Relaxed surfaces of Tl3CrSe3 (P21/m)

Miller indices refer to the conventional cell with roughly a = 8.5 Å, b = 4.0 Å, c = 11.6 Å, beta = 90.3°. A slab's termination, or an adsorbate's site, needn't be the most stable one. Unless it was free, the lattice is the bulk crystal's, which may come from another functional.

A (21-2) slab (20 Cr, 60 Se and 60 Tl atoms), relaxed in r2SCAN+rVV10 with the first 60 atoms held:
140
Lattice="13.7824 0 0 -5.3273 21.2764 0 0 0 28.8328" pbc="T T F"
Se 12.16 2.68 11.527
Se 2.605 13.318 11.527
Se 1.452 4.008 12.24
Se 5.679 14.646 12.24
Tl 7.379 1.279 12.266
Tl -2.176 11.917 12.266
Cr 0.45 1.656 12.528
Se 8.827 3.851 12.538
Tl 9.601 6.718 12.454
Cr 4.678 12.294 12.528
Se -0.728 14.489 12.538
Tl 0.046 17.356 12.454
Tl 2.933 6.827 12.732
Se 3.546 9.952 12.71
Tl 7.16 17.465 12.732
Se 7.773 20.59 12.71
Se 12.094 5.398 13.59
Tl -1.075 8.524 13.567
Se 2.539 16.037 13.59
Tl 3.152 19.162 13.567
Se 2.585 0.862 13.762
Cr 10.962 3.056 13.772
Tl 6.039 8.633 13.846
Se 6.813 11.5 13.762
Cr 1.407 13.695 13.772
Tl -3.516 19.271 13.846
Tl 4.033 3.434 14.033
Tl 8.261 14.072 14.033
Se 9.961 0.705 14.06
Se 0.406 11.343 14.06
Se 13.035 2.032 14.773
Tl 9.407 9.942 14.8
Se 3.48 12.671 14.773
Tl -0.148 20.58 14.8
Tl 7.402 4.743 14.987
Tl -2.153 15.381 14.987
Se 6.628 1.876 15.071
Cr 2.479 10.319 15.061
Se -2.927 12.514 15.071
Cr 6.706 20.957 15.061
Se 1.346 7.977 15.243
Se 5.574 18.615 15.243
Tl 0.734 4.852 15.266
Tl 4.961 15.49 15.266
Se 9.895 3.423 16.123
Tl 10.508 6.549 16.1
Se 0.34 14.061 16.123
Tl 0.953 17.187 16.1
Cr 8.763 1.081 16.305
Se 4.614 9.525 16.295
Cr -0.792 11.719 16.305
Se -4.941 20.163 16.295
Tl 3.84 6.657 16.379
Tl 8.067 17.295 16.379
Tl 1.834 1.458 16.566
Se -1.794 9.368 16.593
Tl 6.062 12.097 16.566
Se 2.434 20.006 16.593
Se 10.836 0.057 17.306
Se 1.281 10.695 17.306
Tl 0.65 10.522 7.117
Tl 4.877 21.16 7.117
Tl 12.019 5.334 7.209
Tl 2.464 15.972 7.209
Se -0.239 7.817 7.388
Se 3.989 18.456 7.388
Tl 13.023 1.789 8.598
Se 2.797 9.264 8.642
Tl 3.468 12.427 8.598
Se 7.024 19.903 8.642
Se 0.63 4.658 9.009
Cr 1.557 7.04 8.952
Se 4.857 15.297 9.009
Cr 5.784 17.679 8.952
Se 3.657 5.902 9.674
Tl -1.904 8.705 9.695
Se 7.885 16.541 9.674
Tl 2.324 19.343 9.695
Tl 9.672 3.29 9.769
Tl 0.117 13.928 9.769
Se 11.047 5.892 9.998
Se 1.492 16.53 9.998
Se 1.621 1.309 10.208
Cr 2.646 3.677 10.177
Tl 5.162 8.839 10.217
Se 5.849 11.947 10.208
Cr 6.874 14.315 10.177
Tl -4.393 19.477 10.217
Tl 1.129 10.456 10.949
Tl 5.356 21.095 10.949
Se 4.882 2.895 11.091
Se 0.495 7.359 11.143
Se 9.11 13.533 11.091
Se 4.722 17.997 11.143
Cr -0.65 5.036 11.238
Cr 3.578 15.674 11.238
Tl 4.103 0.029 11.286
Tl 8.331 10.667 11.286
Tl 6.091 5.473 11.47
Tl -3.464 16.111 11.47
Tl 7.35 7.902 17.363
Tl -2.205 18.541 17.363
Tl 5.11 2.708 17.547
Tl 9.338 13.347 17.547
Cr 0.308 8.339 17.595
Cr 4.535 18.978 17.595
Se -0.836 6.017 17.69
Se 8.559 10.48 17.741
Se 3.391 16.655 17.69
Se -0.996 21.118 17.741
Tl 12.312 2.919 17.884
Tl 2.757 13.557 17.884
Se 7.592 1.428 18.625
Tl 8.279 4.536 18.616
Se -1.963 12.066 18.625
Tl -1.276 15.175 18.616
Cr 10.794 9.698 18.656
Cr 1.239 20.337 18.656
Se 2.394 7.484 18.835
Se 6.622 18.122 18.835
Tl 1.562 4.671 19.138
Tl 3.768 10.086 19.063
Tl 5.789 15.309 19.138
Tl 7.996 20.724 19.063
Se 9.783 7.473 19.159
Se 0.229 18.111 19.159
Se -0.971 8.717 19.823
Se 3.256 19.355 19.823
Cr 11.884 6.335 19.88
Cr 2.329 16.973 19.88
Tl 9.973 0.948 20.235
Se 10.644 4.111 20.19
Tl 0.418 11.586 20.235
Se 1.089 14.749 20.19
Se -0.103 5.558 21.445
Se 4.125 16.196 21.445
Tl 1.421 8.042 21.624
Tl 5.649 18.68 21.624
Tl 12.791 2.854 21.716
Tl 3.236 13.492 21.716

A (110) slab (12 Cr, 36 Se and 36 Tl atoms), relaxed in r2SCAN+rVV10 with the first 32 atoms held:
84
Lattice="11.3725 0 0 -0.4142 18.4971 0 0 0 24.5122" pbc="T T F"
Se 0.965 7.764 10.25
Se 0.758 17.013 10.25
Se 9.993 4.178 10.731
Se 9.786 13.427 10.731
Tl 6.971 4.489 10.875
Tl 6.764 13.737 10.875
Tl 1.555 4.722 10.984
Tl 1.348 13.97 10.984
Se 1.093 1.611 11.686
Se 7.366 1.665 11.711
Se 0.886 10.859 11.686
Se 7.159 10.913 11.711
Cr 9.953 1.785 11.767
Cr 9.746 11.034 11.767
Tl 4.222 2.201 11.96
Tl 4.015 11.449 11.96
Tl 6.737 8.103 12.553
Tl 6.53 17.352 12.553
Cr 1.005 8.519 12.746
Cr 0.798 17.767 12.746
Se 3.592 8.639 12.801
Se 9.865 8.693 12.826
Se 3.385 17.887 12.801
Se 9.658 17.941 12.826
Tl 9.403 5.582 13.529
Tl 9.196 14.831 13.529
Tl 3.987 5.815 13.637
Tl 3.78 15.064 13.637
Se 0.965 6.126 13.781
Se 0.758 15.374 13.781
Se 9.993 2.539 14.263
Se 9.786 11.788 14.263
Se 9.975 5.656 7.205
Tl 7.109 6.08 7.152
Se 9.768 14.905 7.205
Tl 6.902 15.328 7.152
Tl 1.393 6.189 7.469
Tl 1.185 15.437 7.469
Se 1.031 3.159 8.144
Se 7.385 3.335 8.078
Se 0.824 12.407 8.144
Se 7.178 12.584 8.078
Cr 9.932 3.453 8.413
Tl 4.187 3.761 8.411
Cr 9.725 12.701 8.413
Tl 3.98 13.01 8.411
Tl 6.935 0.539 8.904
Tl 6.728 9.788 8.904
Se 3.736 1.007 9.085
Se 3.529 10.256 9.085
Se 10.085 1.051 9.297
Se 9.877 10.299 9.297
Cr 1.221 0.986 9.37
Cr 1.014 10.235 9.37
Tl 9.383 7.197 9.775
Tl 9.176 16.445 9.775
Tl 3.99 7.514 10.049
Tl 3.783 16.762 10.049
Tl 6.969 2.79 14.464
Tl 6.762 12.039 14.464
Tl 1.575 3.107 14.737
Tl 1.368 12.356 14.737
Cr 9.945 0.069 15.142
Cr 9.738 9.318 15.142
Se 1.081 0.004 15.215
Se 0.874 9.253 15.215
Se 7.429 0.048 15.427
Se 7.222 9.297 15.427
Tl 4.231 0.516 15.608
Tl 4.024 9.764 15.608
Tl 6.771 6.542 16.101
Cr 1.026 6.851 16.099
Tl 6.564 15.791 16.101
Cr 0.819 16.1 16.099
Se 3.573 6.969 16.435
Se 9.928 7.145 16.368
Se 3.366 16.217 16.435
Se 9.721 16.393 16.368
Tl 9.566 4.115 17.043
Tl 9.359 13.363 17.043
Se 0.983 4.648 17.307
Se 0.776 13.896 17.307
Tl 3.849 4.224 17.36
Tl 3.642 13.472 17.36

A (101) slab (8 Cr, 24 Se and 24 Tl atoms), relaxed in r2SCAN+rVV10:
56
Lattice="3.893 0 0 0 27.9318 0 0 0 31.2106" pbc="T T F"
Tl 0.973 13.141 7.134
Tl 0.973 27.107 7.134
Se 2.92 0.238 9.127
Se 2.92 14.203 9.127
Se 0.973 11.045 9.222
Se 0.973 25.011 9.222
Tl 0.973 8.502 10.533
Tl 0.973 22.468 10.533
Tl 0.973 1.795 10.625
Cr 2.92 12.08 10.567
Tl 0.973 15.761 10.625
Cr 2.92 26.046 10.567
Se 0.973 12.979 12.048
Se 0.973 26.945 12.048
Se 2.92 10.141 12.256
Se 2.92 24.107 12.256
Tl 2.92 7.217 13.656
Cr 0.973 11.059 13.696
Tl 2.92 21.183 13.656
Cr 0.973 25.025 13.696
Tl 2.92 0.846 13.772
Tl 2.92 14.811 13.772
Tl 0.973 4.048 14.072
Tl 0.973 18.014 14.072
Se 0.973 8.886 15.134
Se 2.92 12.104 15.052
Se 0.973 22.851 15.134
Se 2.92 26.07 15.052
Se 2.92 5.08 16.076
Se 2.92 19.046 16.076
Se 0.973 1.862 16.158
Se 0.973 15.828 16.158
Tl 2.92 9.918 17.139
Tl 2.92 23.883 17.139
Tl 0.973 13.12 17.438
Tl 0.973 27.086 17.438
Cr 2.92 2.907 17.514
Cr 2.92 16.873 17.514
Tl 0.973 6.749 17.554
Tl 0.973 20.714 17.554
Se 0.973 3.824 18.955
Se 0.973 17.79 18.955
Se 2.92 0.987 19.163
Se 2.92 14.953 19.163
Cr 0.973 1.886 20.644
Tl 2.92 12.171 20.586
Cr 0.973 15.852 20.644
Tl 2.92 26.137 20.586
Tl 2.92 5.464 20.677
Tl 2.92 19.43 20.677
Se 2.92 2.921 21.989
Se 2.92 16.887 21.989
Se 0.973 13.728 22.084
Se 0.973 27.694 22.084
Tl 2.92 0.825 24.077
Tl 2.92 14.791 24.077

A (10-2) slab (8 Cr, 24 Se and 24 Tl atoms), relaxed in r2SCAN+rVV10:
56
Lattice="3.893 0 0 0 20.5048 0 0 0 37.0385" pbc="T T F"
Tl 0.973 15.713 7.333
Tl 2.92 18.904 8.614
Se 2.92 14.15 8.839
Tl 0.973 12.144 9.796
Se 0.973 17.055 10.122
Cr 2.92 15.562 11.004
Se 2.92 20.086 11.202
Tl 0.973 8.532 11.914
Se 0.973 14.204 12.031
Cr 0.973 18.657 12.14
Tl 2.92 11.776 12.928
Se 2.92 17.158 12.966
Tl 2.92 1.561 13.385
Se 2.92 6.977 13.454
Se 0.973 19.997 14.342
Tl 0.973 4.989 14.436
Se 0.973 9.892 14.673
Tl 0.973 15.376 14.791
Cr 2.92 8.441 15.575
Se 2.92 12.948 15.621
Tl 2.92 18.426 15.912
Tl 0.973 1.732 16.618
Cr 0.973 11.529 16.624
Se 0.973 7.092 16.658
Se 2.92 10.093 17.491
Tl 2.92 4.768 17.661
Tl 2.92 14.965 17.942
Se 2.92 0.165 18.226
Se 0.973 12.909 18.813
Tl 0.973 18.614 19.095
Tl 0.973 8.306 19.378
Se 0.973 2.982 19.548
Cr 2.92 1.546 20.415
Se 2.92 5.982 20.381
Tl 2.92 11.342 20.421
Tl 0.973 15.152 21.126
Se 0.973 0.127 21.417
Cr 0.973 4.633 21.464
Tl 2.92 18.203 22.246
Se 2.92 3.182 22.366
Tl 2.92 8.086 22.602
Se 2.92 13.582 22.696
Se 0.973 6.097 23.585
Tl 0.973 11.513 23.654
Tl 0.973 1.298 24.111
Se 0.973 16.421 24.071
Cr 2.92 14.923 24.899
Se 2.92 19.375 25.007
Tl 2.92 4.542 25.125
Se 0.973 13.494 25.836
Cr 0.973 18.017 26.034
Se 2.92 16.524 26.915
Tl 2.92 0.929 27.242
Se 0.973 19.428 28.199
Tl 0.973 14.676 28.425
Tl 2.92 17.865 29.706
